Relaxed surfaces of Sr6Bi2CaF10 (Cmmm)

Miller indices refer to the conventional cell with roughly a = 45.9 Å, b = 5.7 Å, c = 5.7 Å. A slab's termination, or an adsorbate's site, needn't be the most stable one. Unless it was free, the lattice is the bulk crystal's, which may come from another functional.

A (911) slab (16 Bi, 8 Ca, 80 F and 48 Sr atoms), relaxed in r2SCAN:
152
Lattice="8.0831 0 0 2.0323 29.2565 0 0 0 26.7583" pbc="T T F"
F 2.109 4.169 7.744
F 4.043 20.433 7.674
F 8.083 20.432 7.673
F 5.949 4.153 7.759
F 4.108 7.528 7.936
F 7.961 7.656 7.897
F 2.022 24.082 7.886
F 6.065 24.09 7.881
F 6.047 10.964 8.072
F 2.017 11.097 8.059
Sr 2.018 1.794 8.515
Sr 6.042 1.778 8.508
Sr 8.059 5.278 8.538
Sr 4.04 18.042 8.508
Sr 8.084 18.042 8.507
Sr 2.022 21.652 8.472
Sr 6.064 21.655 8.474
Ca 4.034 5.283 8.652
Sr 2.016 8.707 8.675
Bi 2.017 15.128 8.73
Bi 6.06 15.126 8.723
Sr 4.042 25.218 8.707
Sr 8.086 25.218 8.71
Bi 2.025 28.129 8.652
Bi 6.062 28.151 8.676
Ca 6.037 8.706 8.781
Sr 4.053 12.204 8.843
Sr 8.054 12.197 8.834
F 2.021 19.203 9.213
F 6.062 19.2 9.212
F 4.033 2.936 9.264
F 8.069 2.895 9.268
F 6.009 6.369 9.43
F 4.043 22.807 9.374
F 8.085 22.807 9.375
F 2.04 6.333 9.468
F 4.071 9.814 9.557
F 8.035 9.829 9.57
F 1.941 1.75 10.918
F 6.123 1.758 10.909
F 4.042 18.012 10.908
F 8.083 18.012 10.908
F 2.023 21.496 10.919
F 6.065 21.494 10.92
F 8.116 5.079 11.003
F 3.978 5.157 10.969
F 2.01 8.508 11.124
F 6.057 8.584 11.081
Sr 4.04 15.597 11.639
Sr 8.082 15.596 11.638
Sr 4.044 28.581 11.572
Sr 8.088 28.587 11.575
Ca 8.074 2.815 11.742
Sr 4.033 2.794 11.755
Sr 2.021 19.146 11.766
Sr 6.063 19.146 11.765
Sr 4.044 22.63 11.821
Sr 8.087 22.63 11.822
Ca 2.005 6.242 11.852
Sr 6.06 6.234 11.879
Sr 4.023 9.664 11.989
Sr 8.087 9.673 11.989
Bi 2.025 25.495 11.976
Bi 6.067 25.478 11.969
Bi 2.019 12.513 12.13
Bi 6.055 12.513 12.134
F 8.077 0.528 12.422
F 4.033 0.453 12.526
F 1.962 3.964 12.539
F 2.02 16.774 12.524
F 6.061 16.773 12.522
F 6.1 3.886 12.644
F 4.043 20.32 12.619
F 8.084 20.321 12.62
F 3.977 7.32 12.699
F 8.136 7.321 12.689
F 8.034 2.759 14.114
F 4.04 15.581 14.139
F 8.082 15.581 14.138
F 4.106 28.581 14.059
F 8.031 28.581 14.069
F 4.089 2.681 14.22
F 2.018 6.192 14.232
F 2.022 19.128 14.236
F 6.063 19.128 14.234
F 6.057 6.117 14.337
Bi 2.028 23.388 14.625
Bi 6.064 23.389 14.629
Bi 2.016 10.423 14.789
Bi 6.058 10.406 14.782
Sr 4.06 26.238 14.769
Sr 8.079 26.229 14.769
Ca 4.046 0.403 14.906
Sr 8.074 0.411 14.879
Sr 4.039 13.271 14.937
Sr 8.08 13.272 14.936
Ca 6.06 3.83 15.016
Sr 2.018 3.851 15.003
Sr 2.02 16.755 14.993
Sr 6.062 16.755 14.992
Sr 4.043 20.305 15.119
Sr 8.084 20.305 15.12
Sr 4.039 7.32 15.186
Sr 8.078 7.314 15.183
F 6.073 27.393 15.634
F 2.026 27.317 15.677
F 2.073 1.488 15.789
F 6.018 1.566 15.755
F 4.109 4.895 15.84
F 8.011 4.887 15.849
F 2.018 14.407 15.838
F 6.06 14.405 15.839
F 4.041 17.89 15.85
F 8.084 17.889 15.85
F 4.013 26.088 17.201
F 8.131 26.072 17.188
F 0.042 0.276 17.329
F 4.01 0.312 17.29
F 4.04 13.094 17.385
F 8.081 13.094 17.384
F 2.018 3.709 17.495
F 6.065 3.75 17.491
F 2.021 16.701 17.546
F 6.062 16.698 17.545
Sr 4.03 23.697 17.915
Sr 8.112 23.705 17.924
Sr 8.08 10.683 18.048
Bi 2.023 20.776 18.035
Bi 6.066 20.774 18.029
Ca 2.046 27.196 17.978
Ca 2.017 1.362 18.107
Bi 2.021 7.751 18.082
Bi 6.058 7.772 18.107
Sr 4.041 10.684 18.052
Sr 6.067 27.194 18.083
Sr 6.075 1.367 18.22
Sr 4.032 4.851 18.244
Sr 8.092 4.867 18.251
Sr 2.019 14.247 18.285
Sr 6.061 14.249 18.286
Sr 4.043 17.859 18.251
Sr 8.082 17.859 18.251
F 6.066 24.804 18.699
F 2.036 24.938 18.686
F 3.975 28.374 18.822
F 2.018 11.812 18.877
F 6.062 11.819 18.873
F 8.205 28.246 18.861
F 3.942 2.476 19.014
F 8.185 2.493 18.999
F 4.04 15.469 19.084
F 8.083 15.469 19.085

A (511) slab (12 Bi, 6 Ca, 60 F and 36 Sr atoms), relaxed in r2SCAN with the first 46 atoms held:
114
Lattice="8.0831 0 0 2.0272 25.0452 0 0 0 26.892" pbc="T T F"
F 8.076 0.641 11.35
Bi 2.012 10.626 11.398
Bi 6.053 10.61 11.391
F 4.025 0.595 11.455
F 2.015 6.515 11.732
F 6.047 6.469 11.836
Bi 2.014 21.546 11.796
Bi 6.056 21.53 11.789
F 2.013 17.408 12.179
F 6.055 17.407 12.181
Sr 4.031 7.8 12.361
Sr 8.073 7.79 12.356
F 8.019 3.169 12.47
F 4.082 3.126 12.566
Sr 4.034 18.715 12.756
Sr 8.075 18.715 12.756
F 4.034 13.933 12.856
F 8.073 13.933 12.856
Sr 2.009 4.42 13.079
Ca 6.051 4.413 13.076
F 4.092 24.85 13.248
F 8.019 24.846 13.256
Sr 2.012 15.262 13.442
Sr 6.053 15.262 13.442
F 4.087 5.679 13.629
F 8.014 5.675 13.637
Ca 4.029 1.066 13.809
Sr 8.07 1.06 13.806
F 4.034 16.592 14.029
F 8.073 16.592 14.029
Sr 4.031 11.81 14.129
Sr 8.073 11.81 14.129
F 5.997 2.353 14.319
F 2.06 2.311 14.415
Sr 4.034 22.735 14.529
Sr 8.075 22.725 14.524
F 2.01 13.117 14.706
F 6.052 13.118 14.704
F 6.059 24.056 15.049
Bi 2.009 8.979 15.089
Bi 6.051 8.995 15.096
F 2.008 24.01 15.153
F 6.054 4.885 15.43
F 2.003 4.838 15.534
Bi 2.012 19.899 15.487
Bi 6.053 19.915 15.494
F 2.005 7.935 8.126
F 6.059 7.969 8.142
Bi 6.051 11.801 8.417
F 6.054 19.032 8.391
F 2.012 18.945 8.49
Sr 4.017 9.199 8.716
Sr 8.09 9.21 8.72
F 3.917 4.762 8.84
Bi 2.011 22.765 8.807
F 8.15 4.634 8.918
Sr 4.04 20.195 9.087
Sr 8.067 20.196 9.088
F 4.015 15.617 9.182
F 8.093 15.617 9.182
Sr 6.059 5.908 9.401
Ca 1.994 5.946 9.478
F 1.946 1.497 9.62
F 6.113 1.514 9.59
Sr 2.012 16.878 9.737
Sr 6.054 16.862 9.709
F 3.987 7.192 10
F 8.118 7.178 9.985
Sr 4.02 2.687 10.115
Ca 8.077 2.675 10.175
Sr 4.033 13.501 10.427
Sr 8.073 13.501 10.427
F 4.045 18.176 10.365
F 8.063 18.176 10.365
F 1.969 3.975 10.7
F 6.082 3.928 10.788
Sr 4.038 24.417 10.825
Sr 8.078 24.439 10.826
F 2.012 14.751 10.988
F 6.053 14.777 11.031
F 2.01 15.747 15.858
F 6.052 15.774 15.9
F 4.01 1.541 16.109
Sr 4.015 6.086 16.059
Sr 8.086 6.102 16.061
F 8.097 1.526 16.181
F 4.015 12.344 16.521
F 8.086 12.344 16.521
Sr 4.031 17.023 16.458
Sr 8.072 17.024 16.458
Ca 2.005 2.771 16.697
Sr 6.056 2.843 16.803
F 4.006 23.348 16.892
F 8.106 23.337 16.881
Sr 6.051 13.64 17.146
Sr 2.009 13.659 17.177
F 3.898 3.965 17.301
F 8.2 3.984 17.281
Ca 2.025 24.605 17.403
Sr 6.055 24.595 17.49
F 4.049 14.905 17.702
F 8.053 14.905 17.702
Sr 4.025 10.317 17.789
Sr 8.071 10.317 17.79
F 6.15 0.735 18.045
F 1.935 0.832 17.963
Bi 6.045 7.735 18.077
Sr 4.017 21.327 18.168
Sr 8.097 21.337 18.174
F 6.049 11.569 18.395
F 2.007 11.476 18.481
Bi 2.009 18.725 18.474
F 2.02 22.689 18.678
F 6.053 22.462 18.838

A (311) slab (12 Bi, 6 Ca, 60 F and 36 Sr atoms), relaxed in r2SCAN with the first 54 atoms held:
114
Lattice="8.0831 0 0 -2.0169 23.705 0 0 0 29.7224" pbc="T T F"
F 6.11 8.997 11.982
F -0.005 19.2 12.536
F 4.039 19.2 12.536
F 2.02 11.697 12.582
F 6.053 11.668 12.693
Sr 2.014 4.439 12.812
Sr 6.056 4.45 12.815
Sr 2.017 20.604 12.908
Sr 6.058 20.604 12.908
Sr -0.005 13.054 13.001
Sr 4.036 13.065 13.003
F -0.002 5.836 13.122
F 4.03 5.806 13.233
F -0.005 22.009 13.279
F 4.039 22.009 13.279
F -0.059 8.507 13.834
F 4.088 8.48 13.935
Sr -0.005 17.301 14.124
Sr 4.036 17.301 14.124
Bi -0.008 1.815 14.208
Bi 4.034 1.798 14.204
Sr 2.014 9.838 14.24
Ca 6.056 9.831 14.238
F 2.016 18.682 14.491
F 6.057 18.683 14.488
F -0.064 11.164 14.596
F 4.092 11.167 14.587
F 2.07 5.306 15.127
F 5.997 5.303 15.136
F 2.016 21.492 15.234
F 6.057 21.492 15.232
Sr -0.008 6.632 15.482
Ca 4.034 6.639 15.484
Bi 2.014 14.655 15.514
Bi 6.056 14.672 15.519
Sr -0.005 22.874 15.598
Sr 4.036 22.874 15.598
F 6.002 7.99 15.787
F 2.065 7.963 15.889
F -0.005 18.166 16.443
F 4.034 18.166 16.443
F 6.059 10.663 16.49
F 2.008 10.634 16.6
Sr 2.012 3.416 16.722
Sr 6.053 3.405 16.719
Sr 2.014 19.571 16.815
Sr 6.056 19.571 16.815
Sr -0.008 12.031 16.911
Sr 4.034 12.02 16.908
F 4.037 4.802 17.029
F -0.014 4.773 17.14
F -0.005 20.975 17.186
F 4.034 20.975 17.186
F 3.98 7.473 17.741
Bi 2.021 16.422 8.379
Bi 6.056 16.42 8.387
F 6.064 12.459 8.66
F -0.003 20.557 8.654
F 4.039 20.557 8.655
F 2.011 12.333 8.786
Sr 0.015 13.78 9.019
Sr 4.019 13.769 9.019
Sr 2.018 21.812 9.074
Sr 6.059 21.813 9.077
F -0.003 23.241 9.448
F 4.038 23.241 9.448
F 3.929 9.473 10.011
F 0.088 9.367 10.095
Sr -0.004 18.514 10.105
Sr 4.039 18.515 10.107
Sr 6.066 10.752 10.349
Ca 2.005 10.765 10.442
F 2.017 19.909 10.562
F 6.059 19.91 10.565
F 0.037 12.063 10.745
F 4 12.08 10.756
F 1.936 6.315 11.263
F 6.144 6.331 11.253
Bi 2.016 15.713 11.411
Bi 6.06 15.693 11.41
F 2.018 22.628 11.36
F 6.059 22.635 11.363
Sr 4.036 7.637 11.571
Ca 0.004 7.678 11.645
Sr 2.017 0.224 11.797
Sr 6.052 0.225 11.797
F 1.98 8.968 11.975
F 0.025 7.502 17.744
Sr -0.011 16.267 17.865
Sr 4.039 16.265 17.864
Ca 2.002 8.795 18.08
Sr 6.054 8.836 18.154
Bi -0.009 0.782 18.294
Bi 4.03 0.801 18.297
F 2.014 17.397 18.342
F 6.055 17.407 18.35
F 3.945 10.136 18.464
F 0.071 10.153 18.455
F 1.971 4.408 18.976
F 6.089 4.392 18.966
F 2.014 20.42 19.122
F 6.056 20.421 19.126
Ca 0.002 5.711 19.279
Sr 4.023 5.723 19.375
Sr -0.006 21.703 19.508
Sr 4.034 21.701 19.507
F 1.916 7.103 19.625
F 6.162 6.998 19.709
Sr 1.991 2.706 20.715
Sr 6.071 2.717 20.715
F -0.005 4.149 20.939
F 4.025 4.022 21.067
Bi 4.035 0.056 21.315
Bi 8.068 0.055 21.321

A (111) slab (12 Bi, 6 Ca, 60 F and 36 Sr atoms), relaxed in r2SCAN with the first 48 atoms held:
114
Lattice="8.0831 0 0 2.0221 23.0056 0 0 0 28.9832" pbc="T T F"
F 4.039 20.848 12.045
F 8.078 20.848 12.045
Sr 2.017 22.296 12.173
Sr 6.058 22.296 12.173
F 2.017 0.737 12.3
F 6.056 0.737 12.3
Bi 8.078 4.338 12.618
Bi 4.036 4.355 12.619
F 1.958 7.95 12.941
F 6.114 7.951 12.932
Sr 4.036 9.319 13.057
Ca 8.078 9.326 13.058
F 1.963 10.709 13.127
F 6.11 10.699 13.231
F 2.02 13.463 13.365
F 6.053 13.453 13.479
Sr 4.036 14.882 13.547
Sr 8.078 14.871 13.546
Sr 4.036 19.247 13.932
Sr 8.078 19.247 13.932
F 2.016 20.671 14.059
F 6.057 20.671 14.057
F 4.035 0.56 14.312
F 8.077 0.56 14.314
Sr 2.014 1.984 14.439
Sr 6.056 1.984 14.439
Sr 2.014 6.349 14.824
Sr 6.056 6.36 14.825
F 8.081 7.778 14.892
F 4.03 7.768 15.006
F 8.024 10.531 15.14
F 4.088 10.522 15.244
Sr 2.014 11.912 15.314
Ca 6.056 11.905 15.314
F 4.092 13.28 15.43
F 8.019 13.28 15.439
Bi 2.014 16.875 15.752
Bi 6.056 16.893 15.753
F 4.034 20.493 16.071
F 8.078 20.493 16.071
Sr 2.014 21.941 16.199
Sr 6.056 21.941 16.199
F 2.012 0.382 16.326
F 6.056 0.382 16.326
Bi 4.034 3.983 16.644
Bi 8.075 4 16.645
F 2.07 7.596 16.958
F 5.997 7.595 16.967
F 4.064 21.429 7.997
F 8.053 21.43 7.997
Sr 2.017 22.756 8.204
Sr 6.059 22.81 8.204
F 2.005 1.218 8.316
F 6.068 1.218 8.316
Bi 2.018 17.459 8.359
F 6.059 13.752 9.309
F 2.007 13.597 9.53
Sr 8.1 15.052 9.55
Sr 4.008 15.042 9.552
Sr 4.038 19.703 9.82
Sr 8.08 19.704 9.819
F 2.017 21.147 9.999
F 6.059 21.137 9.958
F 4.036 1.001 10.299
F 8.078 0.988 10.293
Sr 2.009 2.373 10.504
Sr 6.064 2.37 10.504
F 4.045 7.872 10.9
Sr 6.076 6.643 10.963
Sr 1.998 6.665 10.961
F 8.071 7.932 10.962
F 3.942 10.98 11.224
F 8.144 10.91 11.292
Sr 6.062 12.216 11.314
Ca 1.996 12.232 11.395
Bi 6.058 17.258 11.428
F 4.006 13.639 11.474
F 8.107 13.623 11.467
Bi 2.014 17.261 11.522
Sr 8.073 8.98 17.026
Ca 4.042 8.99 17.064
F 6.004 10.394 17.14
F 2.08 10.349 17.224
F 2.013 13.103 17.418
F 6.059 13.144 17.388
Sr 4.034 14.479 17.562
Sr 8.078 14.491 17.562
Sr 4.037 18.986 17.914
Sr 8.079 18.986 17.915
F 2.016 20.25 17.988
F 6.057 20.182 18.165
F 4.036 0.111 18.335
F 8.075 0.132 18.335
Sr 2.016 1.403 18.491
Sr 6.054 1.409 18.49
Sr 2.018 6.19 18.963
Sr 6.057 6.179 18.966
F 4.037 7.597 18.958
F 8.08 7.569 19.001
Bi 2.019 16.634 18.986
F 4.011 10.241 19.103
F 8.118 10.257 19.122
Ca 2.019 11.629 19.232
Sr 6.061 11.646 19.318
F 3.963 12.91 19.418
F 8.153 12.916 19.397
Bi 4.03 3.698 19.843
Bi 8.084 3.694 19.832
Ca 8.093 8.856 20.872
F 1.924 7.601 21.002
F 6.153 7.589 20.966
Sr 4.032 8.837 21.035
F 1.947 10.29 21.082
F 6.166 10.204 21.236
